Relaxed structures from a DFT study of CH3C(C)CH adsorbed on Al-terminated γ-TiAl(110)

They can include metastable forms and reference structures, such as a clean host or a free molecule. Learned potentials proposed many of the starting structures, and made any amorphous part.

A slab (Al48C4H4Ti36), relaxed in rev-vdW-DF2 with the first 48 atoms held:
92
Lattice="12.1905 0 0 -4.0635 11.2331 0 0 0 25" pbc="T T F"
Al 0 1.404 6
Al 4.064 1.404 6
Al 8.127 1.404 6
Al 0 4.212 6
Al 4.064 4.212 6
Al 8.127 4.212 6
Al 0 7.021 6
Al 4.064 7.021 6
Al 8.127 7.021 6
Al 0 9.829 6
Al 4.064 9.829 6
Al 8.127 9.829 6
Ti 2.032 0 7.404
Ti 6.095 0 7.404
Ti 10.159 0 7.404
Ti 2.032 2.808 7.404
Ti 6.095 2.808 7.404
Ti 10.159 2.808 7.404
Ti -2.032 5.617 7.404
Ti 2.032 5.617 7.404
Ti 6.095 5.617 7.404
Ti -2.032 8.425 7.404
Ti 2.032 8.425 7.404
Ti 6.095 8.425 7.404
Al 0 1.404 8.808
Al 4.064 1.404 8.808
Al 8.127 1.404 8.808
Al 0 4.212 8.808
Al 4.064 4.212 8.808
Al 8.127 4.212 8.808
Al 0 7.021 8.808
Al 4.064 7.021 8.808
Al 8.127 7.021 8.808
Al 0 9.829 8.808
Al 4.064 9.829 8.808
Al 8.127 9.829 8.808
Ti 2.032 0 10.212
Ti 6.095 0 10.212
Ti 10.159 0 10.212
Ti 2.032 2.808 10.212
Ti 6.095 2.808 10.212
Ti 10.159 2.808 10.212
Ti -2.032 5.617 10.212
Ti 2.032 5.617 10.212
Ti 6.095 5.617 10.212
Ti -2.032 8.425 10.212
Ti 2.032 8.425 10.212
Ti 6.095 8.425 10.212
Al -0.008 1.395 11.647
Al 4.064 1.412 11.633
Al 8.136 1.41 11.639
Al 0.011 4.189 11.614
Al 8.121 4.203 11.617
Al 0.014 7.032 11.609
Al 8.116 7.036 11.611
Al 0 9.824 11.624
Al 4.063 9.813 11.634
Al 8.127 9.83 11.636
Al 4.062 4.221 11.656
Al 4.061 7 11.656
Ti -2.013 5.662 12.852
Ti 2.027 11.225 13.012
Ti 10.12 0 13.059
Ti 2.008 2.788 13.063
Ti 6.122 2.807 13.058
Ti 1.937 5.594 13.107
Ti 6.168 5.607 13.097
Ti -2.025 8.386 13.062
Ti 2.006 8.403 13.057
Ti 6.106 8.42 13.068
Ti -1.992 11.207 13.055
Ti 10.149 2.866 13.187
Al 0.038 1.341 14.349
Al 4.076 1.415 14.348
Al 4.064 4.218 14.347
Al 4.055 6.985 14.349
Al 8.09 9.85 14.345
Al 8.07 1.346 14.363
Al 0.065 4.157 14.446
Al 0.066 7.013 14.432
Al 8.06 7.023 14.413
Al 0.047 9.843 14.358
Al 4.049 9.792 14.353
Al 8.054 4.173 14.456
C 10.149 4.314 14.644
C -2.03 6.798 14.979
C 10.036 5.43 15.532
H -2.054 7.554 15.782
C 9.955 5.259 17.035
H 9.719 4.22 17.305
H -1.262 5.521 17.488
H 9.202 5.93 17.477

A slab (Al48C4H4Ti36), relaxed in rev-vdW-DF2 with the first 48 atoms held:
92
Lattice="12.1905 0 0 -4.0635 11.2331 0 0 0 25" pbc="T T F"
Al 0 1.404 6
Al 4.064 1.404 6
Al 8.127 1.404 6
Al 0 4.212 6
Al 4.064 4.212 6
Al 8.127 4.212 6
Al 0 7.021 6
Al 4.064 7.021 6
Al 8.127 7.021 6
Al 0 9.829 6
Al 4.064 9.829 6
Al 8.127 9.829 6
Ti 2.032 0 7.404
Ti 6.095 0 7.404
Ti 10.159 0 7.404
Ti 2.032 2.808 7.404
Ti 6.095 2.808 7.404
Ti 10.159 2.808 7.404
Ti -2.032 5.617 7.404
Ti 2.032 5.617 7.404
Ti 6.095 5.617 7.404
Ti -2.032 8.425 7.404
Ti 2.032 8.425 7.404
Ti 6.095 8.425 7.404
Al 0 1.404 8.808
Al 4.064 1.404 8.808
Al 8.127 1.404 8.808
Al 0 4.212 8.808
Al 4.064 4.212 8.808
Al 8.127 4.212 8.808
Al 0 7.021 8.808
Al 4.064 7.021 8.808
Al 8.127 7.021 8.808
Al 0 9.829 8.808
Al 4.064 9.829 8.808
Al 8.127 9.829 8.808
Ti 2.032 0 10.212
Ti 6.095 0 10.212
Ti 10.159 0 10.212
Ti 2.032 2.808 10.212
Ti 6.095 2.808 10.212
Ti 10.159 2.808 10.212
Ti -2.032 5.617 10.212
Ti 2.032 5.617 10.212
Ti 6.095 5.617 10.212
Ti -2.032 8.425 10.212
Ti 2.032 8.425 10.212
Ti 6.095 8.425 10.212
Al 0.01 1.386 11.619
Al 4.062 1.421 11.617
Al 8.127 1.406 11.643
Al 0.006 4.202 11.61
Al 4.067 4.231 11.633
Al 8.126 4.217 11.639
Al -0.009 7.004 11.605
Al -0.008 9.84 11.6
Al 4.073 9.825 11.645
Al 4.066 7.046 11.676
Al 8.12 7.032 11.662
Al 8.117 9.8 11.653
Ti 1.936 8.441 12.932
Ti 6.043 0.025 13.032
Ti 10.197 0.006 13.045
Ti 2.018 2.796 13.009
Ti 6.073 2.834 13.04
Ti 10.223 2.792 13.033
Ti 2.009 5.606 13.018
Ti -1.998 11.217 13.013
Ti -1.988 5.588 13.052
Ti 6.081 5.665 13.145
Ti -1.964 8.411 13.054
Ti 6.019 8.482 13.359
Al 8.112 1.436 14.344
Al 4.017 4.172 14.35
Al 8.207 4.157 14.333
Al 8.219 9.846 14.341
Al 3.955 9.979 14.334
Al 0.044 1.385 14.357
Al 4.049 1.417 14.351
Al 0.033 4.195 14.351
Al 0.041 7.011 14.36
Al 8.314 6.958 14.395
Al 0.014 9.832 14.358
Al 3.765 6.888 14.538
C 6.252 6.841 14.758
C 4.616 8.39 15.549
C 5.903 7.781 15.75
H 4.252 8.99 16.406
H 7.674 7.585 17.014
C 6.675 8.045 17.02
H 6.785 9.126 17.208
H 6.114 7.616 17.869

A slab (Al48C4H4Ti36), relaxed in rev-vdW-DF2 with the first 48 atoms held:
92
Lattice="12.1905 0 0 -4.0635 11.2331 0 0 0 25" pbc="T T F"
Al 0 1.404 6
Al 4.064 1.404 6
Al 8.127 1.404 6
Al 0 4.212 6
Al 4.064 4.212 6
Al 8.127 4.212 6
Al 0 7.021 6
Al 4.064 7.021 6
Al 8.127 7.021 6
Al 0 9.829 6
Al 4.064 9.829 6
Al 8.127 9.829 6
Ti 2.032 0 7.404
Ti 6.095 0 7.404
Ti 10.159 0 7.404
Ti 2.032 2.808 7.404
Ti 6.095 2.808 7.404
Ti 10.159 2.808 7.404
Ti -2.032 5.617 7.404
Ti 2.032 5.617 7.404
Ti 6.095 5.617 7.404
Ti -2.032 8.425 7.404
Ti 2.032 8.425 7.404
Ti 6.095 8.425 7.404
Al 0 1.404 8.808
Al 4.064 1.404 8.808
Al 8.127 1.404 8.808
Al 0 4.212 8.808
Al 4.064 4.212 8.808
Al 8.127 4.212 8.808
Al 0 7.021 8.808
Al 4.064 7.021 8.808
Al 8.127 7.021 8.808
Al 0 9.829 8.808
Al 4.064 9.829 8.808
Al 8.127 9.829 8.808
Ti 2.032 0 10.212
Ti 6.095 0 10.212
Ti 10.159 0 10.212
Ti 2.032 2.808 10.212
Ti 6.095 2.808 10.212
Ti 10.159 2.808 10.212
Ti -2.032 5.617 10.212
Ti 2.032 5.617 10.212
Ti 6.095 5.617 10.212
Ti -2.032 8.425 10.212
Ti 2.032 8.425 10.212
Ti 6.095 8.425 10.212
Al -0.023 1.424 11.614
Al 8.137 1.413 11.625
Al -0.009 4.222 11.634
Al 4.068 4.201 11.632
Al 8.125 4.223 11.635
Al -0.005 7.031 11.644
Al 4.07 7.023 11.629
Al 8.133 7.028 11.643
Al 0.022 9.829 11.615
Al 4.078 9.825 11.628
Al 8.112 9.814 11.635
Al 4.064 1.386 11.659
Ti 1.981 0.003 12.928
Ti 6.165 0.002 12.974
Ti 2.027 2.811 13.025
Ti 6.093 2.799 13.049
Ti 10.136 2.821 13.043
Ti 2.051 5.614 13.022
Ti 6.073 5.626 13.037
Ti 2.036 8.417 13.041
Ti 10.159 0.006 13.083
Ti -2.038 5.644 13.068
Ti 6.095 8.426 13.071
Ti -2.021 8.479 13.168
Al -0.009 1.433 14.331
Al 8.109 1.408 14.366
Al 0.01 4.214 14.352
Al 4.063 4.207 14.366
Al 8.115 4.218 14.361
Al 0.05 6.984 14.361
Al 4.058 7.023 14.356
Al 8.079 6.998 14.36
Al 4.038 9.829 14.369
Al 8.082 9.835 14.439
Al 4.038 1.419 14.474
Al 0.167 9.762 14.468
C -2.024 9.994 14.673
C -1.446 10.398 15.932
C -0.297 11.23 15.909
H 4.322 0.094 16.854
H -2.226 8.78 17.135
C -1.997 9.853 17.224
H -2.947 10.371 17.448
H -1.315 10.021 18.068

A slab (Al48C4H4Ti36), relaxed in rev-vdW-DF2 with the first 48 atoms held:
92
Lattice="12.1905 0 0 -4.0635 11.2331 0 0 0 25" pbc="T T F"
Al 0 1.404 6
Al 4.064 1.404 6
Al 8.127 1.404 6
Al 0 4.212 6
Al 4.064 4.212 6
Al 8.127 4.212 6
Al 0 7.021 6
Al 4.064 7.021 6
Al 8.127 7.021 6
Al 0 9.829 6
Al 4.064 9.829 6
Al 8.127 9.829 6
Ti 2.032 0 7.404
Ti 6.095 0 7.404
Ti 10.159 0 7.404
Ti 2.032 2.808 7.404
Ti 6.095 2.808 7.404
Ti 10.159 2.808 7.404
Ti -2.032 5.617 7.404
Ti 2.032 5.617 7.404
Ti 6.095 5.617 7.404
Ti -2.032 8.425 7.404
Ti 2.032 8.425 7.404
Ti 6.095 8.425 7.404
Al 0 1.404 8.808
Al 4.064 1.404 8.808
Al 8.127 1.404 8.808
Al 0 4.212 8.808
Al 4.064 4.212 8.808
Al 8.127 4.212 8.808
Al 0 7.021 8.808
Al 4.064 7.021 8.808
Al 8.127 7.021 8.808
Al 0 9.829 8.808
Al 4.064 9.829 8.808
Al 8.127 9.829 8.808
Ti 2.032 0 10.212
Ti 6.095 0 10.212
Ti 10.159 0 10.212
Ti 2.032 2.808 10.212
Ti 6.095 2.808 10.212
Ti 10.159 2.808 10.212
Ti -2.032 5.617 10.212
Ti 2.032 5.617 10.212
Ti 6.095 5.617 10.212
Ti -2.032 8.425 10.212
Ti 2.032 8.425 10.212
Ti 6.095 8.425 10.212
Al 0.002 1.394 11.635
Al 4.059 1.416 11.632
Al 8.136 1.395 11.634
Al -0.01 4.204 11.625
Al 8.15 4.193 11.614
Al -0.014 7.025 11.628
Al 4.042 7.021 11.615
Al 8.142 7.035 11.635
Al -0.006 9.826 11.629
Al 4.069 9.819 11.644
Al 8.121 9.821 11.643
Al 4.063 4.23 11.659
Ti 6.146 5.613 12.929
Ti 6.076 0.002 13.022
Ti 2.034 2.818 13.049
Ti 6.1 2.805 13.024
Ti 10.181 2.795 13.043
Ti 1.962 5.614 12.974
Ti 2.028 8.433 13.041
Ti -2.01 11.224 13.037
Ti 10.159 5.61 13.083
Ti -2.031 8.423 13.071
Ti 6.101 11.206 13.068
Ti 6.085 8.37 13.169
Al 8.137 4.184 14.331
Al 0.012 1.398 14.361
Al 4.065 1.409 14.366
Al 8.117 1.403 14.352
Al 0.019 4.209 14.366
Al 0.026 7.021 14.369
Al 8.173 7.014 14.438
Al 0.006 9.827 14.356
Al 4.013 9.865 14.361
Al 8.175 9.851 14.36
Al 4.089 4.196 14.474
Al 3.896 7.088 14.469
C 6.088 6.855 14.673
C 4.36 5.619 15.908
C 5.511 6.447 15.932
H 3.806 5.521 16.853
H 6.297 8.059 17.14
C 6.068 6.985 17.224
H 7.019 6.466 17.442
H 5.39 6.812 18.071

A slab (Al48C4H4Ti36), relaxed in rev-vdW-DF2 with the first 48 atoms held:
92
Lattice="12.1905 0 0 -4.0635 11.2331 0 0 0 25" pbc="T T F"
Al 0 1.404 6
Al 4.064 1.404 6
Al 8.127 1.404 6
Al 0 4.212 6
Al 4.064 4.212 6
Al 8.127 4.212 6
Al 0 7.021 6
Al 4.064 7.021 6
Al 8.127 7.021 6
Al 0 9.829 6
Al 4.064 9.829 6
Al 8.127 9.829 6
Ti 2.032 0 7.404
Ti 6.095 0 7.404
Ti 10.159 0 7.404
Ti 2.032 2.808 7.404
Ti 6.095 2.808 7.404
Ti 10.159 2.808 7.404
Ti -2.032 5.617 7.404
Ti 2.032 5.617 7.404
Ti 6.095 5.617 7.404
Ti -2.032 8.425 7.404
Ti 2.032 8.425 7.404
Ti 6.095 8.425 7.404
Al 0 1.404 8.808
Al 4.064 1.404 8.808
Al 8.127 1.404 8.808
Al 0 4.212 8.808
Al 4.064 4.212 8.808
Al 8.127 4.212 8.808
Al 0 7.021 8.808
Al 4.064 7.021 8.808
Al 8.127 7.021 8.808
Al 0 9.829 8.808
Al 4.064 9.829 8.808
Al 8.127 9.829 8.808
Ti 2.032 0 10.212
Ti 6.095 0 10.212
Ti 10.159 0 10.212
Ti 2.032 2.808 10.212
Ti 6.095 2.808 10.212
Ti 10.159 2.808 10.212
Ti -2.032 5.617 10.212
Ti 2.032 5.617 10.212
Ti 6.095 5.617 10.212
Ti -2.032 8.425 10.212
Ti 2.032 8.425 10.212
Ti 6.095 8.425 10.212
Al 0.003 1.433 11.634
Al 0.007 4.216 11.63
Al 4.065 4.197 11.603
Al 8.124 4.195 11.632
Al 0.015 7.02 11.613
Al 4.061 7.043 11.604
Al 8.117 7.006 11.639
Al -0.029 9.859 11.639
Al 4.097 9.861 11.649
Al 4.027 1.377 11.653
Al 8.16 1.391 11.659
Al 8.119 9.808 11.655
Ti 2.067 2.851 13.003
Ti -2.02 5.592 13.021
Ti 6.012 5.587 12.992
Ti 2.105 5.67 12.988
Ti -1.978 8.386 12.965
Ti 6.04 8.39 13.026
Ti 2.026 8.493 13.018
Ti 6.064 2.753 13.062
Ti 10.193 2.797 13.101
Ti 2.046 11.231 13.06
Ti 10.367 0.03 13.37
Ti 1.616 0.021 13.451
Al 4.052 4.203 14.346
Al 8.044 4.19 14.318
Al 0.097 4.459 14.338
Al 8.087 6.828 14.33
Al 4.054 7.038 14.348
Al 0.021 7.09 14.333
Al -0.078 9.877 14.339
Al 3.979 1.362 14.359
Al 8.043 1.373 14.378
Al 8.183 9.318 14.441
Al 4.069 9.825 14.355
Al 0.201 1.933 14.588
C 8.111 11.207 14.826
C 10.339 1.601 15.021
C 11.019 0.42 15.565
H 9.806 2.174 15.798
H 6.714 9.978 16.913
C 6.554 11.066 16.895
H 9.561 0.036 17.127
H 11.236 0.272 17.698
